Relaxed crystal structures

MgZr3C (Pm-3m), relaxed in r2SCAN:
{"group": "Pm-3m", "cell": {"a": 4.597}, "sites": [["Mg", "1a", 0, 0, 0], ["Zr", "3c", 0, 0.5, 0.5], ["C", "1b", 0.5, 0.5, 0.5]]}

Na3MgAs (P4/nmm), relaxed in r2SCAN:
{"group": "P4/nmm", "origin": 2, "cell": {"a": 4.38, "c": 15.197}, "sites": [["Mg", "2a", 0.75, 0.25, 0], ["As", "2c", 0.25, 0.25, 0.102], ["Na", "2c", 0.25, 0.25, 0.8283], ["Na", "2c", 0.25, 0.25, 0.3023], ["Na", "2c", 0.25, 0.25, 0.5638]]}

Na3MgP (P4/nmm), relaxed in r2SCAN:
{"group": "P4/nmm", "origin": 2, "cell": {"a": 4.301, "c": 15.057}, "sites": [["Mg", "2a", 0.75, 0.25, 0], ["P", "2c", 0.25, 0.25, 0.097], ["Na", "2c", 0.25, 0.25, 0.8312], ["Na", "2c", 0.25, 0.25, 0.2958], ["Na", "2c", 0.25, 0.25, 0.5662]]}

Na3MgN (P4/nmm), relaxed in r2SCAN:
{"group": "P4/nmm", "origin": 2, "cell": {"a": 3.869, "c": 14.963}, "sites": [["Mg", "2a", 0.75, 0.25, 0], ["N", "2c", 0.25, 0.25, 0.0623], ["Na", "2c", 0.25, 0.25, 0.857], ["Na", "2c", 0.25, 0.25, 0.2364], ["Na", "2c", 0.25, 0.25, 0.5917]]}

NaMgN (P4/nmm), relaxed in r2SCAN:
{"group": "P4/nmm", "origin": 2, "cell": {"a": 3.827, "c": 5.547}, "sites": [["Mg", "2a", 0.75, 0.25, 0], ["N", "2c", 0.25, 0.25, 0.1698], ["Na", "2c", 0.25, 0.25, 0.5969]]}

Na3MgP (P4/nmm), relaxed in r2SCAN:
{"group": "P4/nmm", "origin": 2, "cell": {"a": 4.285, "c": 30.571}, "sites": [["Mg", "4f", 0.75, 0.25, 0.113], ["P", "2c", 0.25, 0.25, 0.0654], ["P", "2c", 0.25, 0.25, 0.839], ["Na", "2c", 0.25, 0.25, 0.9707], ["Na", "2c", 0.25, 0.25, 0.1963], ["Na", "2c", 0.25, 0.25, 0.7405], ["Na", "2c", 0.25, 0.25, 0.3303], ["Na", "2c", 0.25, 0.25, 0.6002], ["Na", "2c", 0.25, 0.25, 0.4667]]}

K3MgP (P4/nmm), relaxed in r2SCAN:
{"group": "P4/nmm", "origin": 2, "cell": {"a": 4.495, "c": 21.307}, "sites": [["Mg", "2a", 0.75, 0.25, 0], ["P", "2c", 0.25, 0.25, 0.0652], ["K", "2c", 0.25, 0.25, 0.8754], ["K", "2c", 0.25, 0.25, 0.2519], ["K", "2c", 0.25, 0.25, 0.5857]]}

Na3MgP (P4/nmm), relaxed in r2SCAN:
{"group": "P4/nmm", "origin": 2, "cell": {"a": 4.294, "c": 45.424}, "sites": [["Mg", "2a", 0.75, 0.25, 0], ["Mg", "4f", 0.75, 0.25, 0.152], ["P", "2c", 0.25, 0.25, 0.032], ["P", "2c", 0.25, 0.25, 0.88], ["P", "2c", 0.25, 0.25, 0.1842], ["Na", "2c", 0.25, 0.25, 0.9437], ["Na", "2c", 0.25, 0.25, 0.0957], ["Na", "2c", 0.25, 0.25, 0.792], ["Na", "2c", 0.25, 0.25, 0.2503], ["Na", "2c", 0.25, 0.25, 0.703], ["Na", "2c", 0.25, 0.25, 0.3419], ["Na", "2c", 0.25, 0.25, 0.6134], ["Na", "2c", 0.25, 0.25, 0.4323], ["Na", "2c", 0.25, 0.25, 0.5224]]}

Na3MgP (P-3m1), relaxed in r2SCAN:
{"group": "P-3m1", "cell": {"a": 4.332, "c": 18.797}, "sites": [["Mg", "2d", "1/3", "2/3", 0.95], ["P", "2d", "1/3", "2/3", 0.0902], ["Na", "2c", 0, 0, 0.1569], ["Na", "2d", "1/3", "2/3", 0.2803], ["Na", "2d", "1/3", "2/3", 0.5765]]}

Na3MgAs (P4/nmm), relaxed in r2SCAN:
{"group": "P4/nmm", "origin": 2, "cell": {"a": 4.377, "c": 30.486}, "sites": [["Mg", "4f", 0.75, 0.25, 0.1168], ["As", "2c", 0.25, 0.25, 0.0663], ["As", "2c", 0.25, 0.25, 0.8322], ["Na", "2c", 0.25, 0.25, 0.9689], ["Na", "2c", 0.25, 0.25, 0.2024], ["Na", "2c", 0.25, 0.25, 0.732], ["Na", "2c", 0.25, 0.25, 0.3357], ["Na", "2c", 0.25, 0.25, 0.5983], ["Na", "2c", 0.25, 0.25, 0.4674]]}

Na3MgAs (P-3m1), relaxed in r2SCAN:
{"group": "P-3m1", "cell": {"a": 5.062, "c": 11.692}, "sites": [["As", "2d", "1/3", "2/3", 0.1952], ["Mg", "2d", "1/3", "2/3", 0.4308], ["Na", "2c", 0, 0, 0.2213], ["Na", "2d", "1/3", "2/3", 0.9425], ["Na", "2d", "1/3", "2/3", 0.6914]]}
